Relaxed structures from a DFT study of SiCl2I2 adsorbed on Si/Ti-terminated C54-TiSi2(131) (axes a < b < c)

They can include metastable forms and reference structures, such as a clean host or a free molecule. Learned potentials proposed many of the starting structures, and made any amorphous part.

A slab (Cl2I2Si49Ti24), relaxed in rev-vdW-DF2 with the first 36 atoms held:
77
Lattice="11.2998 0 0 -0.3276 9.7828 0 0 0 25" pbc="T T F"
Ti 2.534 0.134 6.02
Si -0.004 1.211 6
Si 8.731 2.317 6.04
Ti 6.192 3.394 6.02
Si 3.653 4.472 6
Si 1.088 5.578 6.04
Ti 9.849 6.655 6.02
Si 7.311 7.733 6
Si 4.746 8.839 6.04
Si 6.667 0.95 6.575
Si 4.103 2.057 6.615
Ti 1.564 3.134 6.596
Si 10.325 4.211 6.575
Si 7.76 5.317 6.615
Ti 5.221 6.395 6.596
Si 2.682 7.472 6.575
Si 0.117 8.578 6.615
Ti 8.879 9.656 6.596
Si 4.083 0.167 8.302
Si 1.518 1.274 8.342
Ti 10.279 2.351 8.322
Si 7.74 3.428 8.302
Si 5.175 4.535 8.342
Ti 2.636 5.612 8.322
Si 0.098 6.689 8.302
Si 8.832 7.796 8.342
Ti 6.294 8.873 8.322
Si 8.189 1.013 8.918
Ti 5.651 2.09 8.898
Si 3.112 3.168 8.878
Si 0.547 4.274 8.918
Ti 9.308 5.351 8.898
Si 6.769 6.428 8.878
Si 4.204 7.535 8.918
Ti 1.666 8.612 8.898
Si 10.427 9.69 8.878
Si 0.52 2.403 10.616
Ti 6.724 4.562 10.62
Si 4.178 5.648 10.638
Ti 10.372 7.855 10.637
Si 7.838 8.912 10.621
Si 5.588 0.252 10.704
Ti 3.048 1.322 10.696
Si 9.252 3.514 10.668
Si 1.609 6.754 10.674
Si 0.94 0.017 11.245
Ti 9.727 1.063 11.169
Si 7.22 2.137 11.183
Ti 2.09 4.293 11.245
Si 10.871 5.409 11.178
Si 8.271 6.515 11.245
Ti 5.755 7.559 11.232
Si 3.184 8.616 11.185
Si 4.621 3.262 11.275
Si 0.626 7.862 12.808
Ti 7.146 0.297 12.876
Ti 10.787 3.534 12.873
Si 8.326 4.558 12.877
Si 5.7 5.662 12.858
Si 9.305 9.035 12.917
Si 4.635 1.373 13.001
Si 1.957 2.449 12.979
Ti 3.121 6.822 13.154
Si 4.7 8.775 13.342
Si 7.356 7.554 13.395
Si 11.193 1.062 13.464
Si 8.759 2.112 13.531
Ti 6.223 3.266 13.459
Si 3.682 4.253 13.473
Si 1.01 5.41 13.464
Ti 9.837 6.557 13.478
Ti 2.179 9.781 13.567
Si 1.902 7.266 15.523
I 4.943 7.126 15.637
I 10.478 7.31 16.025
Cl 2.075 9.58 15.995
Cl 2.153 6.451 17.463

A slab (Cl2I2Si49Ti24), relaxed in rev-vdW-DF2 with the first 36 atoms held:
77
Lattice="11.2998 0 0 -0.3276 9.7828 0 0 0 25" pbc="T T F"
Ti 2.534 0.134 6.02
Si -0.004 1.211 6
Si 8.731 2.317 6.04
Ti 6.192 3.394 6.02
Si 3.653 4.472 6
Si 1.088 5.578 6.04
Ti 9.849 6.655 6.02
Si 7.311 7.733 6
Si 4.746 8.839 6.04
Si 6.667 0.95 6.575
Si 4.103 2.057 6.615
Ti 1.564 3.134 6.596
Si 10.325 4.211 6.575
Si 7.76 5.317 6.615
Ti 5.221 6.395 6.596
Si 2.682 7.472 6.575
Si 0.117 8.578 6.615
Ti 8.879 9.656 6.596
Si 4.083 0.167 8.302
Si 1.518 1.274 8.342
Ti 10.279 2.351 8.322
Si 7.74 3.428 8.302
Si 5.175 4.535 8.342
Ti 2.636 5.612 8.322
Si 0.098 6.689 8.302
Si 8.832 7.796 8.342
Ti 6.294 8.873 8.322
Si 8.189 1.013 8.918
Ti 5.651 2.09 8.898
Si 3.112 3.168 8.878
Si 0.547 4.274 8.918
Ti 9.308 5.351 8.898
Si 6.769 6.428 8.878
Si 4.204 7.535 8.918
Ti 1.666 8.612 8.898
Si 10.427 9.69 8.878
Ti 6.701 4.592 10.642
Si 4.181 5.65 10.624
Si 7.831 8.907 10.626
Si 5.587 0.26 10.691
Ti 3.047 1.333 10.674
Si 0.515 2.389 10.673
Si 9.286 3.508 10.678
Si 1.615 6.776 10.686
Ti 10.365 7.839 10.679
Ti 9.721 1.022 11.194
Si 7.235 2.151 11.186
Ti 2.112 4.298 11.166
Si 10.888 5.386 11.212
Si 8.268 6.521 11.249
Ti 5.754 7.558 11.169
Si 3.237 8.673 11.203
Si 4.611 3.26 11.28
Si 0.625 9.773 11.309
Si 8.258 4.558 12.789
Ti 7.124 0.26 12.876
Si 4.669 1.259 12.888
Ti 3.168 6.8 12.884
Si 0.685 7.795 12.909
Si 1.979 2.503 12.977
Ti 10.748 3.598 13.045
Si 5.641 5.736 12.959
Si 9.292 8.966 12.991
Si 11.215 1.054 13.427
Si 8.675 2.127 13.488
Ti 6.203 3.26 13.477
Si 3.641 4.307 13.51
Si 1.222 5.338 13.471
Ti 9.856 6.476 13.511
Si 7.252 7.569 13.461
Si 4.802 8.579 13.525
Ti 2.518 0.024 13.598
I 9.867 4.756 15.739
Si 7.039 4.189 15.763
I 2.559 0.189 16.193
Cl 6.485 5.957 16.727
Cl 7.082 2.777 17.309
